Relaxed structures from a DFT study of Y on Ta's site in Ta2O5 (C2/c)

They can include metastable forms and reference structures, such as a clean host or a free molecule. Learned potentials proposed many of the starting structures, and made any amorphous part.

A periodic cell (O50Ta19Y, charge -2), relaxed in r2SCAN:
70
Lattice="6.4114 -7.3006 0.0282 -7.7548 -2.4335 5.341 -5.068 -7.3006 -5.3974" pbc="T T T"
Ta -0.79 -13.423 -4.122
O -5.645 -7.031 -4.059
Ta -3.626 -10.973 -3.956
Y -3.701 -6.15 -3.979
O -1.839 -14.945 -3.352
O -1.764 -10.088 -3.403
O -4.274 -9.425 -2.862
O 2.009 -11.744 -2.803
O -7.166 -9.977 -2.581
O -0.783 -7.563 -2.561
O -0.751 -12.438 -2.534
O -3.26 -11.778 -2.044
O 3.146 -9.354 -1.975
O -3.265 -6.968 -1.856
Ta -7.851 -8.482 -1.457
O -6.094 -12.58 -1.421
Ta -1.446 -10.964 -1.446
Ta -1.468 -6.054 -1.425
Ta -4.356 -13.407 -1.289
O 0.305 -10.178 -1.301
Ta -4.291 -8.506 -1.261
O -6.069 -7.792 -1.333
Ta 2.1 -6.062 -1.261
O 0.33 -5.369 -1.321
Ta 2.085 -10.891 -1.243
O -8.823 -11.86 -0.773
O -2.436 -14.24 -0.69
O -2.452 -9.39 -0.686
O 3.932 -6.945 -0.69
O -2.464 -4.507 -0.682
O -5.023 -14.862 -0.445
O -4.951 -10.017 -0.154
O 1.455 -7.603 -0.174
O -4.962 -5.125 -0.154
O 1.446 -2.735 -0.157
O -7.829 -14.348 0.116
O -1.434 -11.882 0.144
O -7.818 -9.463 0.1
O -1.448 -2.18 0.116
O -1.413 -7.027 0.162
O -10.246 -10.231 0.543
O -3.955 -12.523 0.662
O -3.954 -7.662 0.701
O 2.41 -5.211 0.664
O -3.943 -2.757 0.721
Ta -8.529 -10.969 1.216
Ta -2.1 -8.544 1.233
Ta -8.53 -6.102 1.233
O -6.726 -11.686 1.284
O -6.742 -6.799 1.317
O -0.342 -4.346 1.341
Ta -2.132 -3.662 1.262
Ta -4.97 -10.985 1.417
O -0.333 -9.255 1.375
Ta 1.431 -8.497 1.444
Ta -4.969 -6.099 1.406
O -3.124 -10.073 1.995
O -9.451 -7.59 2.041
O -3.112 -5.225 1.977
O 0.78 -6.942 2.44
O -5.655 -9.464 2.503
O -5.611 -4.615 2.52
O -2.106 -7.581 2.809
O -8.504 -5.082 2.778
O -4.618 -6.967 3.348
O -4.623 -2.08 3.352
Ta -2.768 -10.912 3.947
Ta -2.752 -6.086 3.936
O -0.982 -10.221 4.056
Ta -5.618 -3.638 4.109

A periodic cell (O50Ta19Y), relaxed in r2SCAN:
70
Lattice="6.4114 -7.3006 0.0282 -7.7548 -2.4335 5.341 -5.068 -7.3006 -5.3974" pbc="T T T"
Ta -0.856 -13.414 -4.15
O -5.765 -7.119 -4.112
Ta -3.611 -10.942 -3.963
Y -3.816 -6.381 -4.034
O -1.737 -10.076 -3.396
O -1.887 -14.941 -3.334
O 2.852 -11.74 -2.855
O -4.258 -9.401 -2.877
O -0.848 -7.442 -2.669
O -7.174 -9.961 -2.564
O -0.712 -12.478 -2.534
O -3.201 -11.789 -2.043
O 3.137 -9.316 -1.941
O -3.294 -6.979 -1.839
Ta -1.436 -10.946 -1.536
O 0.445 -10.342 -1.487
Ta -7.849 -8.448 -1.471
O -6.121 -12.585 -1.412
O 0.265 -5.367 -1.377
O -6.064 -7.786 -1.335
Ta -1.512 -6.129 -1.336
Ta 2.039 -6.047 -1.268
Ta -4.393 -13.396 -1.224
Ta -4.304 -8.539 -1.234
Ta 2.211 -10.857 -1.079
O -8.825 -11.866 -0.779
O -2.406 -9.4 -0.698
O 3.885 -6.944 -0.705
O -2.451 -14.241 -0.623
O -2.428 -4.544 -0.574
O -5.037 -14.831 -0.35
O 1.415 -7.591 -0.167
O -4.933 -5.185 -0.224
O 1.45 -2.752 -0.181
O -4.944 -10.034 -0.146
O -7.836 -14.353 0.133
O -7.788 -9.466 0.075
O -1.459 -2.217 0.14
O -1.367 -11.799 0.158
O -1.386 -7.063 0.214
O -10.233 -10.249 0.492
O -3.931 -12.458 0.627
O -3.946 -7.689 0.71
O 2.385 -5.211 0.651
O -3.957 -2.779 0.655
Ta -8.496 -10.946 1.148
Ta -8.49 -5.903 1.159
O -6.722 -11.721 1.309
Ta -2.114 -8.606 1.271
O -6.794 -6.799 1.309
Ta -2.068 -3.703 1.323
O -0.337 -9.295 1.37
Ta -4.986 -6.131 1.383
O -0.305 -4.376 1.399
Ta -4.994 -10.959 1.463
Ta 1.377 -8.436 1.485
O -3.133 -10.09 2.026
O -3.131 -5.237 1.983
O -9.913 -7.338 2.203
O -5.695 -9.442 2.484
O 0.728 -6.946 2.48
O -5.622 -4.619 2.451
O -2.108 -7.609 2.825
O -8.515 -5.054 2.793
O -4.647 -6.97 3.334
O -4.629 -2.09 3.327
Ta -2.771 -6.118 3.928
Ta -2.766 -10.894 4.01
O -0.966 -10.219 4.09
Ta -5.608 -3.666 4.052

A periodic cell (O120Ta47Y, charge -2), relaxed in r2SCAN:
168
Lattice="-12.8228 0 -0.0563 -3.7247 7.3006 -10.7666 -3.7247 -7.3006 -10.7666" pbc="T T T"
O -8.047 0.279 -20.191
O -10.662 -0.346 -19.518
O -13.148 0.253 -19.007
O -16.007 -0.272 -18.746
O -12.087 -2.098 -18.183
O -18.484 0.33 -18.047
Ta -10.242 -1.189 -17.614
Ta -16.678 1.243 -17.613
O -8.464 -0.504 -17.479
O -14.88 1.928 -17.491
Ta -6.683 -1.205 -17.394
Ta -13.116 1.226 -17.438
O -17.661 -2.103 -16.871
O -11.251 0.348 -16.87
O -17.673 2.8 -16.864
O -7.35 -2.721 -16.293
O -13.749 -0.281 -16.315
O -7.35 2.176 -16.281
O -10.25 -2.169 -16.046
O -16.638 0.269 -16.024
O -10.247 2.704 -16.026
O -12.748 -2.796 -15.509
O -12.747 2.077 -15.497
O -6.345 -0.365 -15.429
Ta -10.902 -3.668 -14.921
Ta -17.31 -1.231 -14.936
Ta -10.905 1.189 -14.928
Ta -17.328 3.647 -14.928
O -9.126 -4.379 -14.828
O -15.539 -1.951 -14.85
O -9.124 0.49 -14.829
O -15.552 2.931 -14.839
Ta -13.77 3.625 -14.764
Ta -7.35 -3.672 -14.716
Ta -13.76 -1.257 -14.738
Ta -7.351 1.198 -14.727
O -11.919 -0.344 -14.199
O -11.907 4.495 -14.194
O -5.521 -2.782 -14.142
O -5.507 2.088 -14.136
O -14.391 -4.516 -13.761
O -14.405 5.118 -13.659
O -8.03 -2.164 -13.613
O -14.444 0.271 -13.645
O -8.016 2.701 -13.605
O -17.328 -5.125 -13.376
O -10.891 -2.707 -13.355
O -17.322 -0.274 -13.358
O -17.322 4.618 -13.359
O -10.895 2.141 -13.35
O -7.019 -4.519 -12.778
O -13.385 -2.052 -12.839
O -7.012 0.349 -12.772
O -13.411 2.761 -12.819
O -7.011 5.226 -12.768
Ta -11.597 -6.062 -12.228
O -9.824 -5.346 -12.16
Ta -5.166 -3.622 -12.191
O -16.249 -2.851 -12.205
Ta -11.612 -1.218 -12.234
O -9.814 -0.49 -12.158
Ta -5.168 1.229 -12.198
O -16.216 1.936 -12.157
Ta -11.561 3.645 -12.239
Ta -5.162 6.126 -12.182
Ta -14.51 -3.688 -12.085
Ta -14.434 1.232 -12.076
O -9.79 4.367 -12.145
Ta -14.413 6.091 -12.07
Ta -8.055 -6.054 -12.043
Ta -8.053 -1.191 -12.046
Ta -8.015 3.675 -12.04
O -12.588 -4.517 -11.492
O -6.198 -2.088 -11.457
O -12.601 0.352 -11.491
O -6.184 2.776 -11.46
O -12.556 5.171 -11.543
O -15.172 -5.146 -11.252
O -15.111 4.545 -10.996
O -8.712 -2.684 -10.923
O -15.104 -0.268 -10.949
O -8.694 2.162 -10.93
O -8.717 7.031 -10.936
O -11.549 -7.035 -10.667
O -11.582 -2.148 -10.66
O -11.57 2.688 -10.659
O -5.173 -4.603 -10.627
O -5.176 0.271 -10.625
O -5.179 5.115 -10.645
O -13.986 6.79 -10.233
O -7.755 -5.197 -10.127
O -14.112 -2.791 -10.139
O -7.685 -0.344 -10.098
O -14.09 2.085 -10.122
O -7.682 4.518 -10.096
Ta -12.264 6.066 -9.551
Ta -5.881 -6.117 -9.52
O -10.49 -4.359 -9.452
Ta -12.278 -3.677 -9.54
Ta -5.851 -1.241 -9.52
O -10.475 0.486 -9.45
Ta -12.252 1.195 -9.547
Ta -5.841 3.628 -9.516
O -10.475 5.326 -9.473
Y -15.194 -6.16 -9.404
Ta -8.722 -3.662 -9.354
O -4.071 -1.93 -9.428
Ta -15.108 -1.247 -9.386
Ta -8.703 1.199 -9.361
O -4.062 2.931 -9.411
Ta -15.105 3.639 -9.397
Ta -8.725 6.063 -9.362
O -6.867 -2.776 -8.779
O -13.275 -0.341 -8.811
O -6.855 2.084 -8.782
O -13.258 4.495 -8.807
O -13.189 -5.165 -8.723
O -9.366 2.707 -8.26
O -3.07 -4.442 -8.209
O -9.378 -2.146 -8.241
O -2.96 0.271 -8.217
O -2.926 5.157 -8.227
O -12.248 -2.663 -7.987
O -5.846 -0.271 -7.952
O -12.253 2.152 -7.97
O -5.838 4.606 -7.956
O -5.86 -5.127 -7.931
O -8.382 -4.522 -7.418
O -14.758 -2.053 -7.428
O -8.352 0.351 -7.416
O -14.766 2.778 -7.438
Ta -12.918 -1.197 -6.857
Ta -12.925 3.664 -6.863
Ta -6.504 -3.642 -6.839
O -11.145 -0.478 -6.752
Ta -6.511 1.23 -6.831
O -11.148 4.369 -6.77
O -4.766 -2.884 -6.681
Ta -9.368 -1.194 -6.662
O -4.734 1.937 -6.741
Ta -9.371 3.663 -6.68
Ta -2.976 -3.604 -6.642
Ta -2.956 1.231 -6.648
O -7.542 -2.086 -6.097
O -13.939 0.355 -6.117
O -7.523 2.776 -6.107
O -10.047 -2.709 -5.568
O -10.027 2.132 -5.607
O -3.622 -0.268 -5.528
O -12.921 -2.155 -5.282
O -6.508 0.263 -5.267
O -12.921 2.699 -5.291
O -9.021 -0.345 -4.729
O -2.612 2.085 -4.696
O -2.605 -2.755 -4.642
Ta -13.595 1.201 -4.172
Ta -7.195 -1.243 -4.148
O -11.818 0.5 -4.071
O -5.41 -1.935 -4.041
Ta -10.046 1.23 -3.994
Ta -3.639 -1.226 -3.948
O -1.787 -0.334 -3.363
O -8.185 2.081 -3.428
O -4.313 0.282 -2.853
O -7.195 -0.273 -2.585
O -9.699 0.354 -2.068
O -12.471 -0.503 -1.378
O -2.501 0.35 -0.713

A periodic cell (O120Ta47Y), relaxed in r2SCAN:
168
Lattice="-12.8228 0 -0.0563 -3.7247 7.3006 -10.7666 -3.7247 -7.3006 -10.7666" pbc="T T T"
O -8.166 0.206 -20.221
Y -19.037 0.922 -20.21
O -10.713 -0.349 -19.5
O -13.178 0.248 -19.002
O -16.074 -0.133 -18.839
O -12.099 -2.1 -18.174
O -18.513 0.33 -18.007
Ta -10.253 -1.192 -17.604
O -8.472 -0.513 -17.466
Ta -16.709 1.184 -17.512
O -14.919 1.921 -17.524
Ta -6.699 -1.231 -17.358
Ta -13.143 1.22 -17.441
O -11.263 0.351 -16.866
O -17.664 -2.098 -16.845
O -17.613 2.791 -16.756
O -7.364 -2.737 -16.272
O -13.767 -0.265 -16.298
O -7.293 2.142 -16.342
O -10.263 -2.164 -16.029
O -16.613 0.239 -15.965
O -10.217 2.722 -16.043
O -12.762 -2.785 -15.494
O -12.726 2.082 -15.51
O -6.336 -0.374 -15.401
Ta -10.888 1.208 -14.953
Ta -10.923 -3.657 -14.911
Ta -17.339 -1.286 -14.88
Ta -17.232 3.635 -14.873
O -9.153 -4.387 -14.81
O -15.552 -1.97 -14.823
O -9.107 0.508 -14.848
O -15.495 2.907 -14.802
Ta -13.711 3.636 -14.771
Ta -7.386 -3.689 -14.688
Ta -13.789 -1.259 -14.725
Ta -7.335 1.208 -14.732
O -11.914 -0.33 -14.189
O -11.895 4.506 -14.197
O -5.54 -2.808 -14.113
O -5.491 2.107 -14.126
O -14.411 -4.545 -13.703
O -14.409 5.127 -13.693
O -8.038 -2.166 -13.597
O -14.443 0.276 -13.631
O -7.998 2.718 -13.634
O -10.887 2.15 -13.368
O -17.341 -5.137 -13.341
O -10.901 -2.697 -13.335
O -17.331 -0.286 -13.334
O -17.305 4.651 -13.339
O -7.043 -4.527 -12.757
O -13.386 -2.049 -12.826
O -7.017 0.356 -12.779
O -13.394 2.777 -12.818
O -7.002 5.228 -12.79
Ta -11.613 -1.148 -12.307
Ta -11.62 -6.052 -12.226
O -9.852 -5.324 -12.151
Ta -5.187 -3.641 -12.159
O -16.276 -2.858 -12.193
O -9.816 -0.472 -12.169
Ta -5.171 1.231 -12.187
O -16.225 1.956 -12.163
Ta -11.543 3.643 -12.236
O -9.776 4.376 -12.153
Ta -5.161 6.149 -12.163
Ta -14.44 1.263 -12.076
Ta -14.415 6.07 -12.099
Ta -8.098 -6.053 -12.033
Ta -14.541 -3.684 -12.046
Ta -8.049 -1.183 -12.036
Ta -8.005 3.673 -12.048
O -12.606 0.368 -11.492
O -6.186 2.778 -11.456
O -12.55 5.175 -11.539
O -12.606 -4.515 -11.417
O -6.213 -2.092 -11.448
O -15.183 -5.096 -11.124
O -15.109 4.545 -11.001
O -8.74 -2.675 -10.91
O -15.122 -0.22 -10.936
O -8.692 2.164 -10.941
O -8.742 7.027 -10.933
O -11.54 -7.042 -10.68
O -11.555 2.698 -10.656
O -5.184 -4.612 -10.588
O -11.55 -2.056 -10.64
O -5.178 0.272 -10.614
O -5.194 5.115 -10.649
O -13.981 6.785 -10.263
O -14.104 -2.703 -10.163
O -7.799 -5.202 -10.126
O -7.686 -0.34 -10.094
O -14.082 2.112 -10.116
O -7.689 4.522 -10.103
Ta -12.254 -3.465 -9.622
Ta -12.258 6.066 -9.574
Ta -5.967 -6.121 -9.524
Ta -5.852 -1.236 -9.511
Ta -12.25 1.215 -9.536
Ta -5.842 3.632 -9.511
O -10.556 -4.345 -9.428
O -4.063 -1.93 -9.417
Ta -15.128 -1.177 -9.369
O -10.477 0.498 -9.446
Ta -8.706 1.211 -9.364
O -4.058 2.951 -9.399
Ta -15.102 3.658 -9.39
O -10.492 5.314 -9.447
Ta -8.735 6.049 -9.359
Ta -8.763 -3.648 -9.344
O -6.874 -2.789 -8.789
O -13.274 -0.312 -8.788
O -6.856 2.09 -8.778
O -13.258 4.527 -8.787
O -13.656 -4.903 -8.555
O -15.042 -4.448 -8.289
O -9.371 2.71 -8.254
O -9.384 -2.141 -8.235
O -2.973 0.315 -8.208
O -2.92 5.2 -8.232
O -12.263 -2.628 -7.973
O -12.25 2.172 -7.959
O -5.848 4.615 -7.953
O -5.836 -5.163 -7.931
O -5.847 -0.274 -7.939
O -8.357 -4.53 -7.42
O -14.765 -1.994 -7.39
O -8.348 0.359 -7.416
O -14.77 2.802 -7.424
Ta -6.504 -3.653 -6.868
O -4.637 -3.047 -6.855
Ta -12.907 -1.155 -6.822
Ta -6.518 1.242 -6.83
Ta -12.921 3.674 -6.847
O -11.154 4.394 -6.756
Ta -9.353 -1.178 -6.655
O -11.127 -0.464 -6.733
O -4.741 1.954 -6.726
Ta -9.382 3.666 -6.674
Ta -2.963 1.268 -6.626
Ta -2.85 -3.54 -6.487
O -7.5 -2.087 -6.115
O -13.938 0.38 -6.101
O -7.535 2.781 -6.092
O -10.018 -2.714 -5.582
O -10.045 2.145 -5.587
O -3.614 -0.266 -5.525
O -12.916 -2.15 -5.261
O -6.506 0.276 -5.265
O -12.926 2.715 -5.268
O -2.599 -2.768 -4.709
O -9.013 -0.342 -4.725
O -2.625 2.087 -4.676
Ta -13.594 1.217 -4.155
O -5.394 -1.939 -4.079
Ta -7.182 -1.222 -4.148
O -11.827 0.498 -4.058
Ta -10.057 1.234 -3.983
Ta -3.654 -1.169 -3.917
O -1.794 -0.33 -3.359
O -8.206 2.094 -3.407
O -4.358 0.299 -2.872
O -7.185 -0.26 -2.583
O -9.699 0.349 -2.061
O -12.461 -0.481 -1.334
O -2.544 0.355 -0.73

A periodic cell (O50Ta19Y), relaxed in HSE06:
70
Lattice="6.4114 -7.3006 0.0282 -7.7548 -2.4335 5.341 -5.068 -7.3006 -5.3974" pbc="T T T"
Ta -0.861 -13.41 -4.155
O -5.755 -7.078 -4.116
Ta -3.607 -10.937 -3.955
Y -3.801 -6.382 -4.023
O -1.732 -10.065 -3.389
O -1.884 -14.935 -3.327
O -4.245 -9.406 -2.861
O 2.866 -11.768 -2.84
O -0.871 -7.432 -2.691
O -0.721 -12.463 -2.554
O -7.191 -9.955 -2.589
O -3.191 -11.785 -2.051
O 3.141 -9.33 -1.952
O -3.295 -6.993 -1.84
Ta -1.437 -10.948 -1.547
O 0.453 -10.364 -1.478
Ta -7.849 -8.455 -1.474
O -6.124 -12.612 -1.409
O 0.266 -5.405 -1.376
O -6.066 -7.817 -1.342
Ta -1.52 -6.133 -1.341
Ta 2.043 -6.053 -1.263
Ta -4.395 -13.406 -1.209
Ta -4.301 -8.546 -1.227
Ta 2.214 -10.86 -1.075
O -8.826 -11.873 -0.772
O -2.405 -9.406 -0.691
O 3.886 -6.956 -0.7
O -2.446 -14.249 -0.616
O -2.424 -4.551 -0.566
O -5.022 -14.827 -0.334
O -4.918 -5.18 -0.206
O 1.463 -2.745 -0.158
O -4.934 -10.026 -0.126
O 1.43 -7.582 -0.142
O -7.854 -14.357 0.111
O -1.378 -11.801 0.143
O -7.807 -9.47 0.057
O -1.472 -2.22 0.121
O -1.402 -7.065 0.196
O -10.234 -10.249 0.481
O -3.933 -12.455 0.624
O 2.381 -5.201 0.645
O -3.96 -2.776 0.637
O -3.947 -7.685 0.702
Ta -8.503 -10.937 1.146
Ta -8.486 -5.89 1.146
O -6.722 -11.686 1.307
Ta -2.122 -8.601 1.268
O -6.786 -6.767 1.304
Ta -2.068 -3.701 1.314
O -0.342 -9.263 1.371
Ta -4.978 -6.125 1.386
O -0.305 -4.348 1.404
Ta -4.992 -10.955 1.467
Ta 1.377 -8.423 1.498
O -3.131 -10.081 2.032
O -3.126 -5.229 1.987
O -9.932 -7.333 2.216
O -5.682 -9.455 2.507
O 0.738 -6.951 2.499
O -5.606 -4.629 2.468
O -2.122 -7.602 2.809
O -8.525 -5.046 2.77
O -4.653 -6.98 3.325
O -4.634 -2.096 3.323
Ta -2.778 -6.119 3.924
Ta -2.771 -10.902 4.004
O -0.967 -10.251 4.092
Ta -5.606 -3.673 4.054

A periodic cell (O50Ta19Y, charge -2), relaxed in HSE06:
70
Lattice="6.4114 -7.3006 0.0282 -7.7548 -2.4335 5.341 -5.068 -7.3006 -5.3974" pbc="T T T"
Ta -0.798 -13.416 -4.128
O -5.647 -6.994 -4.061
Ta -3.626 -10.968 -3.951
Y -3.695 -6.147 -3.971
O -1.765 -10.079 -3.398
O -1.837 -14.94 -3.346
O 2.025 -11.751 -2.782
O -4.261 -9.428 -2.844
O -0.765 -12.429 -2.552
O -7.179 -9.971 -2.601
O -0.799 -7.556 -2.583
O -3.26 -11.78 -2.052
O 3.145 -9.36 -1.982
O -3.265 -6.977 -1.863
Ta -1.45 -10.97 -1.452
Ta -7.851 -8.489 -1.461
O -6.097 -12.612 -1.419
Ta -1.471 -6.061 -1.428
Ta -4.355 -13.416 -1.278
O 0.305 -10.209 -1.299
Ta -4.287 -8.51 -1.253
O -6.068 -7.824 -1.335
Ta 2.103 -6.068 -1.258
O 0.331 -5.403 -1.323
Ta 2.087 -10.894 -1.235
O -8.823 -11.868 -0.766
O -2.432 -14.251 -0.682
O -2.451 -9.395 -0.678
O 3.932 -6.954 -0.686
O -2.463 -4.516 -0.678
O -5.008 -14.86 -0.428
O 1.468 -7.597 -0.154
O -4.935 -10.011 -0.134
O -4.949 -5.12 -0.136
O 1.459 -2.728 -0.138
O -7.843 -14.353 0.096
O -1.449 -11.888 0.124
O -7.831 -9.471 0.08
O -1.426 -7.033 0.145
O -1.462 -2.184 0.096
O -10.242 -10.228 0.532
O -3.957 -12.519 0.66
O -3.954 -7.653 0.695
O 2.403 -5.201 0.655
O -3.942 -2.749 0.716
Ta -8.531 -10.969 1.21
Ta -2.104 -8.536 1.231
Ta -8.533 -6.095 1.23
O -6.723 -11.655 1.287
O -6.742 -6.766 1.316
O -0.344 -4.312 1.341
Ta -2.136 -3.656 1.255
Ta -4.966 -10.979 1.423
O -0.335 -9.22 1.375
Ta 1.435 -8.491 1.45
Ta -4.965 -6.093 1.411
O -3.121 -10.064 2.002
O -9.445 -7.579 2.047
O -3.111 -5.216 1.982
O -5.642 -9.471 2.522
O 0.794 -6.95 2.459
O -5.597 -4.623 2.535
O -2.119 -7.572 2.793
O -8.517 -5.073 2.759
O -4.622 -6.976 3.342
O -4.622 -2.088 3.347
Ta -2.772 -10.917 3.94
Ta -2.758 -6.09 3.932
O -0.981 -10.255 4.056
Ta -5.615 -3.648 4.109

A periodic cell (O50Ta19Y, charge -1, net moment 1 μB), relaxed in HSE06:
70
Lattice="6.4114 -7.3006 0.0282 -7.7548 -2.4335 5.341 -5.068 -7.3006 -5.3974" pbc="T T T"
Ta -0.81 -13.416 -4.12
O -5.656 -6.991 -4.057
Ta -3.614 -10.918 -3.995
Y -3.699 -6.21 -3.88
O -1.765 -10.073 -3.398
O -1.843 -14.936 -3.339
O 2.023 -11.744 -2.803
O -4.251 -9.405 -2.85
O -7.191 -9.984 -2.582
O -0.809 -7.555 -2.583
O -0.787 -12.415 -2.55
O -3.27 -11.745 -2.053
O 3.153 -9.363 -1.981
O -3.268 -6.98 -1.827
Ta -7.84 -8.509 -1.476
Ta -4.248 -13.277 -1.374
O -6.059 -12.715 -1.355
Ta -1.394 -10.929 -1.443
Ta -1.45 -6.071 -1.413
O 0.339 -10.192 -1.276
O -6.075 -7.818 -1.333
Ta 2.105 -6.068 -1.257
O 0.337 -5.391 -1.316
Ta 2.123 -10.913 -1.242
Ta -4.29 -8.527 -1.232
O -8.821 -11.867 -0.769
O -2.566 -14.299 -0.681
O -2.445 -9.396 -0.675
O 3.929 -6.949 -0.676
O -2.453 -4.514 -0.669
O -4.993 -14.892 -0.448
O 1.444 -2.718 -0.179
O -4.939 -10.028 -0.139
O 1.466 -7.585 -0.148
O -4.941 -5.128 -0.148
O -7.826 -14.362 0.102
O -1.47 -11.92 0.085
O -7.833 -9.461 0.081
O -1.461 -2.183 0.103
O -1.421 -7.031 0.162
O -10.247 -10.217 0.515
O -3.964 -12.525 0.656
O -3.958 -7.662 0.707
O 2.405 -5.178 0.661
O -3.938 -2.747 0.717
Ta -8.531 -10.959 1.199
Ta -2.109 -8.538 1.244
O -6.73 -11.65 1.292
O -6.756 -6.759 1.296
Ta -8.558 -6.094 1.251
Ta -2.128 -3.669 1.254
Ta -4.969 -10.986 1.433
O -0.333 -9.219 1.376
Ta 1.438 -8.511 1.435
Ta -4.977 -6.096 1.402
O -0.331 -4.299 1.373
O -3.124 -10.068 2.005
O -3.097 -5.219 1.983
O -9.459 -7.584 2.062
O -5.644 -9.469 2.524
O 0.801 -6.931 2.463
O -5.591 -4.617 2.518
O -2.115 -7.584 2.811
O -8.514 -5.073 2.765
O -4.615 -6.969 3.348
O -4.638 -2.075 3.336
Ta -2.783 -6.11 3.937
Ta -2.775 -10.908 3.951
O -0.983 -10.245 4.049
Ta -5.616 -3.625 4.083

A periodic cell (O50Ta19Y), relaxed in DD-RSH-CAM:
70
Lattice="6.4114 -7.3006 0.0282 -7.7548 -2.4335 5.341 -5.068 -7.3006 -5.3974" pbc="T T T"
Ta -0.865 -13.41 -4.162
O -5.748 -7.042 -4.116
Y -3.787 -6.378 -4.019
Ta -3.604 -10.934 -3.947
O -1.733 -10.054 -3.38
O -1.883 -14.932 -3.321
O 2.879 -11.776 -2.826
O -4.233 -9.415 -2.843
O -0.89 -7.422 -2.711
O -0.743 -12.45 -2.575
O -7.206 -9.948 -2.608
O -3.186 -11.784 -2.056
O 3.142 -9.34 -1.959
O -3.297 -7.002 -1.84
Ta -1.434 -10.948 -1.554
O 0.459 -10.396 -1.475
Ta -7.851 -8.461 -1.481
O -6.126 -12.644 -1.408
O 0.265 -5.443 -1.373
O -6.067 -7.849 -1.343
Ta -1.527 -6.14 -1.347
Ta 2.045 -6.06 -1.255
Ta -4.393 -13.409 -1.203
Ta -4.299 -8.55 -1.221
Ta 2.219 -10.867 -1.073
O -8.828 -11.881 -0.764
O -2.408 -9.413 -0.684
O 3.885 -6.967 -0.694
O -2.441 -14.256 -0.611
O -2.424 -4.56 -0.56
O -5.006 -14.819 -0.317
O -4.902 -5.17 -0.187
O -4.921 -10.016 -0.106
O 1.442 -7.573 -0.119
O 1.476 -2.739 -0.14
O -7.822 -9.48 0.039
O -7.874 -14.367 0.089
O -1.392 -11.805 0.126
O -1.483 -2.223 0.105
O -1.417 -7.075 0.179
O -10.233 -10.248 0.469
O -3.934 -12.452 0.622
O 2.38 -5.193 0.639
O -3.958 -2.771 0.624
O -3.947 -7.676 0.695
Ta -8.508 -10.933 1.138
Ta -8.487 -5.884 1.136
O -6.723 -11.649 1.31
Ta -2.128 -8.594 1.263
O -6.78 -6.731 1.301
Ta -2.069 -3.695 1.306
O -0.346 -9.229 1.374
Ta -4.971 -6.119 1.394
O -0.306 -4.317 1.406
Ta -4.988 -10.95 1.473
Ta 1.38 -8.424 1.507
O -3.132 -10.071 2.038
O -3.123 -5.218 1.994
O -9.929 -7.33 2.229
O -5.668 -9.464 2.526
O 0.753 -6.961 2.518
O -5.592 -4.638 2.485
O -2.137 -7.592 2.793
O -8.539 -5.038 2.751
O -4.656 -6.989 3.319
O -4.635 -2.105 3.317
Ta -2.784 -6.122 3.918
Ta -2.774 -10.907 3.994
Ta -5.605 -3.68 4.059
O -7.381 -2.984 4.061

A periodic cell (O50Ta19Y, charge -2), relaxed in DD-RSH-CAM:
70
Lattice="6.4114 -7.3006 0.0282 -7.7548 -2.4335 5.341 -5.068 -7.3006 -5.3974" pbc="T T T"
Ta -0.81 -13.412 -4.136
O -5.651 -6.961 -4.062
Y -3.684 -6.148 -3.964
Ta -3.623 -10.961 -3.945
O -1.766 -10.069 -3.392
O -1.835 -14.935 -3.339
O 2.041 -11.763 -2.76
O -4.248 -9.436 -2.825
O -0.782 -12.418 -2.571
O -7.193 -9.965 -2.618
O -0.814 -7.549 -2.604
O -3.26 -11.784 -2.061
O 3.143 -9.367 -1.989
O -3.265 -6.989 -1.865
Ta -1.455 -10.972 -1.459
Ta -7.855 -8.496 -1.468
O -6.1 -12.644 -1.419
Ta -1.478 -6.068 -1.437
Ta -4.349 -13.419 -1.27
O 0.306 -10.24 -1.298
O -6.068 -7.858 -1.336
O 0.329 -5.439 -1.324
Ta 2.093 -10.899 -1.227
Ta -4.282 -8.515 -1.245
Ta 2.108 -6.074 -1.249
O -8.823 -11.878 -0.759
O -2.427 -14.26 -0.675
O -2.449 -9.402 -0.669
O 3.932 -6.963 -0.681
O -2.459 -4.526 -0.67
O -4.991 -14.85 -0.411
O -4.92 -10.001 -0.114
O 1.481 -7.589 -0.134
O -4.935 -5.111 -0.117
O 1.472 -2.721 -0.122
O -7.861 -14.362 0.077
O -1.465 -11.896 0.104
O -7.843 -9.482 0.061
O -1.439 -7.041 0.127
O -1.477 -2.19 0.078
O -10.238 -10.227 0.52
O 2.396 -5.191 0.648
O -3.958 -12.51 0.655
O -3.956 -7.643 0.689
O -3.943 -2.74 0.71
Ta -8.535 -10.966 1.2
Ta -2.111 -8.528 1.225
Ta -8.537 -6.089 1.223
Ta -2.141 -3.65 1.246
O -6.721 -11.623 1.289
O -6.741 -6.732 1.316
O -0.345 -4.279 1.342
Ta -4.959 -10.973 1.43
O -0.336 -9.185 1.374
Ta -4.959 -6.087 1.419
Ta 1.442 -8.487 1.459
O -3.119 -10.053 2.009
O -3.109 -5.205 1.988
O -9.437 -7.566 2.054
O -5.628 -9.48 2.541
O 0.808 -6.96 2.479
O -5.583 -4.632 2.551
O -8.531 -5.063 2.741
O -2.134 -7.562 2.777
O -4.626 -6.986 3.334
O -4.624 -2.096 3.341
Ta -2.778 -10.922 3.933
Ta -2.768 -6.094 3.925
O -0.982 -10.287 4.054
Ta -5.61 -3.655 4.114
